Relaxed surfaces of Mg2In (P-62m)

Miller indices refer to the conventional cell with roughly a = 8.2 Å, c = 3.4 Å. A slab's termination, or an adsorbate's site, needn't be the most stable one. Unless it was free, the lattice is the bulk crystal's, which may come from another functional.

A (10-10) slab (6 In and 12 Mg atoms), relaxed in r2SCAN:
18
Lattice="3.4065 0 0 0 8.3097 0 0 0 26.8521" pbc="T T F"
Mg 1.703 2.518 7.199
In 0 8.275 7.341
Mg 0 5.317 7.526
Mg 0 1.752 9.819
In 1.703 4.205 9.798
Mg 1.703 7.231 9.769
Mg 0 5.405 11.918
In 0 0.034 12.225
Mg 1.703 2.657 12.473
Mg 1.703 6.812 14.379
In 0 4.188 14.627
Mg 0 1.25 14.934
Mg 0 5.906 17.033
In 1.703 0.05 17.054
Mg 1.703 3.076 17.083
Mg 0 1.162 19.326
In 0 4.12 19.511
Mg 1.703 6.673 19.653

A (11-21) slab (12 In and 24 Mg atoms), relaxed in r2SCAN with the first 18 atoms held:
36
Lattice="8.9809 0 0 -2.5522 8.6106 0 0 0 23.5601" pbc="T T F"
In 1.938 2.596 9.804
Mg 0.168 0.225 10.028
Mg 4.833 2.955 10.351
Mg 1.46 5.473 10.351
Mg 4.65 6.228 10.493
Mg 3.358 0.055 10.777
Mg -0.901 3.235 10.777
In 6.429 0.591 11.121
In -1.26 6.332 11.121
In 3.23 4.327 12.439
Mg 1.46 1.956 12.662
Mg 6.125 4.686 12.985
Mg 2.752 7.204 12.985
Mg 5.942 7.959 13.127
Mg 4.65 1.786 13.412
Mg 0.391 4.966 13.412
In 7.721 2.322 13.756
In 0.032 8.062 13.756
In 0.674 0.903 7.065
Mg 5.358 7.177 7.511
Mg 3.544 1.273 7.707
Mg 0.214 3.759 7.707
Mg 3.447 4.616 7.998
Mg 6.843 1.528 8.162
Mg -0.479 6.995 8.162
In 6.462 4.597 8.39
In 2.571 7.502 8.39
In 4.435 5.94 15.171
Mg 2.673 3.58 15.415
Mg 6.66 0.184 15.66
Mg 0.819 1.097 15.731
Mg -1.717 6.437 15.66
Mg 5.882 3.412 15.967
Mg 1.599 6.609 15.967
In 3.884 0.988 16.311
In -0.157 4.004 16.311

A (10-11) slab (24 In and 48 Mg atoms), relaxed in r2SCAN with the first 30 atoms held:
72
Lattice="8.9809 0 0 1.2921 14.734 0 0 0 26.656" pbc="T T F"
Mg 8.025 0.871 11.149
Mg 4.18 8.238 11.149
In 6.429 3.355 11.275
In 2.584 10.722 11.275
In 1.938 1.011 11.788
Mg 0.518 3.732 11.788
In 7.075 8.378 11.788
Mg 5.655 11.099 11.788
In 2.584 6.035 12.302
In 7.721 13.402 12.302
Mg 3.708 3.306 12.428
Mg 8.845 10.673 12.428
Mg 5.655 5.907 12.926
Mg 1.811 13.274 12.926
Mg 8.845 6.561 13.328
Mg 5.001 13.928 13.328
Mg 6.07 1.437 13.73
Mg 2.226 8.804 13.73
Mg 0.336 1.546 14.228
Mg 5.473 8.913 14.228
In 7.721 4.029 14.354
In 3.876 11.396 14.354
In 3.23 1.686 14.867
Mg 1.811 4.407 14.867
In 8.367 9.053 14.867
Mg 6.947 11.773 14.867
In 3.876 6.709 15.381
In 9.013 14.076 15.381
Mg 5.001 3.98 15.507
Mg 1.156 11.347 15.507
Mg 2.7 12.54 7.568
Mg 3.592 0.211 7.921
Mg 8.732 7.546 7.963
Mg 6.754 0.22 8.209
Mg 2.919 7.573 8.238
In 5.28 2.726 8.337
In 1.389 10.07 8.295
In 0.686 0.411 8.593
In 5.857 7.676 8.61
Mg 8.239 3.056 8.773
Mg 4.447 10.329 8.814
In 6.36 12.701 9.104
In 1.27 5.355 9.209
Mg 2.464 2.707 9.31
Mg 7.568 10.056 9.316
Mg 4.391 5.236 9.741
Mg 9.467 12.613 9.835
Mg 7.534 5.883 10.282
Mg 3.735 13.268 10.377
Mg 4.806 0.741 10.763
Mg 0.961 8.134 10.791
Mg 6.931 6.552 15.899
Mg 3.103 13.923 15.861
Mg 1.126 7.227 16.286
Mg 6.312 14.621 16.375
Mg 3.527 9.504 16.836
Mg 7.342 2.102 16.904
Mg 1.554 2.237 17.337
Mg 6.701 9.607 17.349
In 9.065 4.749 17.537
In 5.199 12.083 17.46
Mg 3.119 4.956 17.848
Mg 8.235 12.428 17.881
In 4.497 2.29 18.044
In 9.582 9.74 18.07
In 10.199 14.677 18.29
Mg 6.264 4.633 18.437
In 5.089 7.304 18.383
Mg 2.423 12.024 18.431
Mg 8.089 7.23 18.746
Mg 4.251 14.597 18.67
Mg 2.326 7.661 19.105

A (30-32) slab (24 In and 48 Mg atoms), relaxed in r2SCAN:
72
Lattice="8.3097 0 0 0 17.6521 0 0 0 24.4025" pbc="T T F"
In -0.001 1.045 7.271
Mg 7.062 16.019 7.365
Mg 5.3 1.041 7.501
In 4.158 4.094 7.468
Mg 5.61 13.158 7.497
In 4.161 15.897 7.5
Mg 7.046 3.678 7.559
Mg 6.507 9.732 7.558
Mg 5.75 6.612 7.68
In 0.11 7.775 8.535
Mg 3.044 8.095 8.467
In 4.046 10.841 8.522
Mg 2.434 1.994 8.583
Mg 1.625 5.167 8.61
In 8.273 13.649 8.637
Mg 1.062 10.766 8.685
Mg 2.84 13.585 8.783
Mg 1.521 16.523 8.766
Mg 7.091 0.237 10
In 0.034 2.9 10.074
Mg 6.566 11.696 10.106
Mg 5.682 14.936 10.076
In 4.13 0.028 10.195
Mg 5.234 2.925 10.218
In 4.182 5.9 10.235
Mg 7.162 5.621 10.332
Mg 5.648 8.565 10.331
Mg 2.954 10.037 11.248
Mg 1.599 7.1 11.371
In 0.002 9.687 11.361
Mg 1.067 12.684 11.436
In 4.132 12.705 11.375
In 0.023 15.59 11.363
Mg 2.383 3.962 11.516
Mg 1.556 0.775 11.619
Mg 2.956 15.423 11.668
Mg 7.111 2.278 12.734
Mg 5.711 16.926 12.784
Mg 6.538 13.739 12.886
In 4.178 2.111 13.04
Mg 5.222 5.017 12.966
In 8.286 4.996 13.028
In 4.157 8.014 13.042
Mg 5.754 10.601 13.031
Mg 7.109 7.664 13.154
Mg 1.493 9.136 14.072
Mg 3.007 12.08 14.07
In 8.285 0.021 14.208
In 0.028 11.801 14.168
Mg 1.079 14.776 14.185
Mg 1.527 2.765 14.327
Mg 2.412 6.005 14.296
In 4.189 14.801 14.328
Mg 2.936 17.464 14.402
Mg 5.676 1.178 15.637
Mg 6.995 4.116 15.619
Mg 5.216 6.935 15.718
In 4.118 4.052 15.765
Mg 5.78 12.533 15.793
Mg 6.589 15.707 15.82
In 8.201 6.86 15.881
Mg 7.199 9.606 15.936
In 4.264 9.926 15.868
Mg 1.595 11.089 16.723
Mg 2.352 7.969 16.845
Mg 2.891 14.023 16.844
In 0.006 1.804 16.903
Mg 1.455 4.543 16.906
In 0.003 13.607 16.934
Mg 1.145 16.66 16.901
Mg 2.907 1.681 17.037
In 4.154 16.656 17.131

A (0001) slab (12 In and 24 Mg atoms), relaxed in r2SCAN with the first 18 atoms held:
36
Lattice="8.3097 0 0 -4.1549 7.1964 0 0 0 26.2629" pbc="T T F"
Mg 2.43 0 10.577
Mg -1.215 2.104 10.577
In 4.155 2.399 10.577
In 0 4.798 10.577
Mg 2.94 5.092 10.577
In 0 0 12.28
Mg 5.241 0 12.28
Mg 1.534 2.658 12.28
Mg -2.62 4.539 12.28
Mg 2.43 0 13.983
Mg -1.215 2.104 13.983
In 4.155 2.399 13.983
In 0 4.798 13.983
Mg 2.94 5.092 13.983
In 0 0 15.686
Mg 5.241 0 15.686
Mg 1.534 2.658 15.686
Mg -2.62 4.539 15.686
Mg 2.538 0 7.273
Mg -1.269 2.198 7.273
In 4.155 2.399 7.321
In 0 4.798 7.321
Mg 2.886 4.998 7.273
In 0 0 8.791
Mg 5.283 0 8.836
Mg 1.514 2.622 8.836
Mg -2.641 4.575 8.836
Mg 2.462 0 17.394
Mg -1.231 2.132 17.394
Mg 2.924 5.064 17.394
In 4.155 2.399 17.535
In 0 4.798 17.535
Mg 5.378 0 18.863
Mg 1.466 2.539 18.863
Mg -2.689 4.657 18.863
In 0 0 19.154

A (20-21) slab (15 In and 30 Mg atoms), relaxed in r2SCAN with the first 16 atoms held:
45
Lattice="8.3097 0 0 4.1549 9.9099 0 0 0 26.1185" pbc="T T F"
Mg 5.241 3.513 10.881
In 8.31 3.513 10.881
Mg 7.095 0.814 11.09
In 4.155 0.6 11.293
Mg 9.844 7.785 11.527
Mg 2.43 4.684 12.118
Mg 1.534 1.583 12.708
In 4.155 8.768 12.942
Mg 7.095 8.554 13.145
Mg 5.241 5.855 13.354
In 8.31 5.855 13.354
Mg 7.095 3.156 13.564
In 4.155 2.942 13.767
Mg 5.689 0.217 14.001
Mg 10.74 7.026 14.591
Mg 9.844 3.925 15.182
Mg 2.344 0.063 7.431
Mg 5.711 6.901 7.959
In 4.124 4.331 8.082
Mg 7.037 3.982 8.239
In 8.201 1.278 8.28
Mg 5.196 1.261 8.465
Mg 11.318 8.471 8.586
In 8.387 8.163 8.696
Mg 9.9 5.547 9.086
Mg 2.398 2.394 9.546
Mg 5.674 9.202 10.303
In 4.151 6.492 10.576
Mg 7.116 6.24 10.673
In 8.251 1.242 15.48
Mg 2.93 0.973 15.607
Mg 5.247 8.206 15.768
In 8.338 8.217 15.831
Mg 7.134 5.482 16.044
In 4.176 5.193 16.117
Mg 5.689 2.473 16.608
Mg 10.7 9.318 17.227
Mg 9.878 6.133 17.605
In 8.294 3.487 18.031
Mg 2.911 3.224 18.051
Mg 1.124 0.554 18.181
In 4.131 0.575 18.425
Mg 7.057 7.79 18.457
In 4.142 7.352 18.579
Mg 5.732 4.83 18.731

A (11-20) slab (9 In and 18 Mg atoms), relaxed in r2SCAN with the first 12 atoms held:
27
Lattice="3.4065 0 0 0 14.3929 0 0 0 26.2945" pbc="T T F"
Mg 0 0 10.815
Mg 0 5.092 11.325
Mg 0 9.301 11.325
In 0 2.399 12.54
In 1.703 7.196 12.54
In 0 11.994 12.54
Mg 1.703 0 13.626
Mg 1.703 4.539 14.074
Mg 1.703 9.854 14.074
Mg 0 7.196 14.97
Mg 0 2.104 15.48
Mg 0 12.289 15.48
Mg 0 2.187 7.282
Mg 0 12.206 7.282
In 1.703 0 8.264
In 0 4.837 8.364
In 0 9.556 8.364
Mg 1.703 7.196 9.338
Mg 1.703 2.672 9.946
Mg 1.703 11.721 9.946
In 1.703 0 16.636
In 0 4.79 16.863
In 0 9.603 16.863
Mg 1.703 7.196 17.644
Mg 1.703 2.597 18.232
Mg 1.703 11.796 18.232
Mg 0 0 19.181

A (21-31) slab (15 In and 30 Mg atoms), relaxed in r2SCAN with the first 16 atoms held:
45
Lattice="8.9809 0 0 -1.2601 10.6715 0 0 0 24.843" pbc="T T F"
Mg 5.942 5.924 11.095
In 0.032 6.528 11.296
Mg 0.806 3.492 11.421
Mg 6.597 2.725 11.47
In 5.815 10.473 11.651
In 3.876 3.747 12.005
Mg 0.988 0.285 12.092
Mg 4.235 0.661 12.436
Mg 4.044 8.231 12.452
Mg 7.234 8.251 13.221
In 1.324 8.856 13.422
Mg 2.098 5.819 13.547
Mg 7.889 5.052 13.596
In 8.367 2.129 13.776
In 5.169 6.074 14.13
Mg 2.28 2.612 14.217
Mg 2.773 8.891 7.244
In 3.257 5.957 7.351
Mg 6.075 9.662 7.412
Mg 6.155 6.412 7.848
In 0.072 9.904 7.751
Mg 0.437 6.793 8.194
Mg 1.523 3.769 8.305
Mg 4.65 3.75 8.994
In 7.716 4.252 9.083
Mg 5.375 0.544 9.222
Mg 8.565 1.28 9.269
In 4.509 8.181 9.563
In 2.627 1.446 9.77
Mg 7.448 8.627 9.986
Mg 1.698 9.067 10.321
Mg 2.762 5.965 10.381
Mg 5.516 2.967 14.466
Mg 5.329 10.537 14.742
Mg -0.492 10.521 15.433
In 3.817 0.414 15.591
Mg 3.419 8.142 15.63
Mg 0.258 7.285 15.804
In 0.604 4.395 16.018
In 6.455 8.203 16.237
Mg 3.471 4.932 16.331
Mg 6.747 5.176 16.593
Mg 7.878 2.08 16.818
Mg 2.124 2.179 17.279
In 5.058 2.648 17.444
